Relaxed crystal structures

LiYSiO4 (I-4), relaxed in r2SCAN:
{"group": "I-4", "cell": {"a": 5.006, "c": 6.089}, "sites": [["Si", "2a", 0, 0, 0], ["Y", "2b", 0, 0, 0.5], ["Li", "2c", 0, 0.5, 0.25], ["O", "8g", 0.1794, 0.1993, 0.1524]]}

LiYTiO4 (P4/nmm), relaxed in r2SCAN:
{"group": "P4/nmm", "origin": 2, "cell": {"a": 3.678, "c": 11.84}, "sites": [["Li", "2b", 0.75, 0.25, 0.5], ["Y", "2c", 0.25, 0.25, 0.887], ["Ti", "2c", 0.25, 0.25, 0.2843], ["O", "4f", 0.75, 0.25, 0.2412], ["O", "2c", 0.25, 0.25, 0.071], ["O", "2c", 0.25, 0.25, 0.4353]]}

LiScTiO4 (Imma), relaxed in r2SCAN:
{"group": "Imma", "cell": {"a": 6.205, "b": 5.932, "c": 8.59}, "sites": [["Li", "4e", 0, 0.25, 0.3631], ["Sc", "4d", 0.25, 0.25, 0.75], ["Ti", "4a", 0, 0, 0], ["O", "8h", 0, 0.9836, 0.2268], ["O", "8i", 0.2134, 0.25, 0.9945]]}

LiScSiO4 (Cmcm), relaxed in r2SCAN:
{"group": "Cmcm", "cell": {"a": 5.524, "b": 8.358, "c": 6.32}, "sites": [["Li", "4c", 0, 0.6681, 0.25], ["Sc", "4a", 0, 0, 0], ["Si", "4c", 0, 0.351, 0.25], ["O", "8f", 0, 0.2436, 0.0388], ["O", "8g", 0.2376, 0.4738, 0.25]]}

LiYSiO4 (Cmcm), relaxed in r2SCAN:
{"group": "Cmcm", "cell": {"a": 5.709, "b": 8.625, "c": 6.691}, "sites": [["Li", "4c", 0, 0.6606, 0.25], ["Y", "4a", 0, 0, 0], ["Si", "4c", 0, 0.3557, 0.25], ["O", "8f", 0, 0.2555, 0.0463], ["O", "8g", 0.2297, 0.4748, 0.25]]}

LiLaSiO4 (I-4), relaxed in r2SCAN:
{"group": "I-4", "cell": {"a": 5.176, "c": 6.462}, "sites": [["Si", "2a", 0, 0, 0], ["La", "2b", 0, 0, 0.5], ["Li", "2c", 0, 0.5, 0.25], ["O", "8g", 0.1617, 0.2014, 0.1457]]}

LiYSiO4 (Fdd2), relaxed in r2SCAN:
{"group": "Fdd2", "cell": {"a": 6.062, "b": 11.805, "c": 9.509}, "sites": [["Si", "8a", 0, 0, 0], ["Y", "8a", 0, 0, 0.3212], ["Li", "8a", 0, 0, 0.7154], ["O", "16b", 0.1382, 0.9237, 0.115], ["O", "16b", 0.1683, 0.0691, 0.8987]]}

LiYZrO4 (Cmc21), relaxed in r2SCAN:
{"group": "Cmc2_1", "cell": {"a": 3.178, "b": 10.185, "c": 10.251}, "sites": [["Y", "4a", 0, 0.3931, 0.26], ["Zr", "4a", 0, 0.1318, 0.0724], ["Li", "4a", 0, 0.1409, 0.4307], ["O", "4a", 0, 0.0461, 0.258], ["O", "4a", 0, 0.5078, 0.025], ["O", "4a", 0, 0.2312, 0.6224], ["O", "4a", 0, 0.206, 0.8878]]}

LiLaSiO4 (P21/c), relaxed in r2SCAN:
{"group": "P2_1/n", "cell": {"a": 5.138, "b": 7.641, "c": 8.825, "beta": 90.43}, "sites": [["Li", "4e", 0.2576, 0.2353, 0.5845], ["La", "4e", 0.2461, 1.0043, 0.2834], ["Si", "4e", 0.2422, 0.7685, 0.5797], ["O", "4e", 0.2549, -0.0174, 0.5711], ["O", "4e", 0.0549, 0.7307, 0.724], ["O", "4e", 0.5383, 0.6967, 0.6008], ["O", "4e", 0.1112, 0.7023, 0.4204]]}

LiLaSiO4 (Pna21), relaxed in r2SCAN:
{"group": "Pna2_1", "cell": {"a": 7.694, "b": 8.743, "c": 5.171}, "sites": [["Li", "4a", 0.2312, 0.5846, 0.243], ["La", "4a", 0.0046, 0.2795, 0.2335], ["Si", "4a", 0.7719, 0.5804, 0.245], ["O", "4a", 0.9828, 0.5726, 0.2887], ["O", "4a", 0.7349, 0.7245, 0.0531], ["O", "4a", 0.6935, 0.5988, 0.5362], ["O", "4a", 0.7115, 0.4201, 0.1107]]}

LiLaSiO4 (Cc), relaxed in r2SCAN:
{"group": "Cc", "cell": {"a": 5.197, "b": 8.163, "c": 8.197, "beta": 89.69}, "sites": [["La", "4a", 0, 0.005, 0], ["Si", "4a", -0.003, 0.3078, 0.264], ["Li", "4a", -0.0053, 0.3479, 0.6713], ["O", "4a", 0.14, 0.3124, 0.4413], ["O", "4a", 0.7956, 0.4591, 0.2419], ["O", "4a", 0.832, 0.136, 0.2585], ["O", "4a", 0.2089, 0.2984, 0.1173]]}

LiYSiO4 (Cc), relaxed in r2SCAN:
{"group": "Cc", "cell": {"a": 5.089, "b": 7.842, "c": 7.76, "beta": 89.38}, "sites": [["Y", "4a", 0, 0.0036, 0], ["Si", "4a", 0.0041, 0.3012, 0.2591], ["Li", "4a", 0.9981, 0.3462, 0.6759], ["O", "4a", 0.1705, 0.3025, 0.4376], ["O", "4a", 0.7876, 0.453, 0.2453], ["O", "4a", 0.8418, 0.1198, 0.2563], ["O", "4a", 0.2067, 0.2927, 0.0957]]}
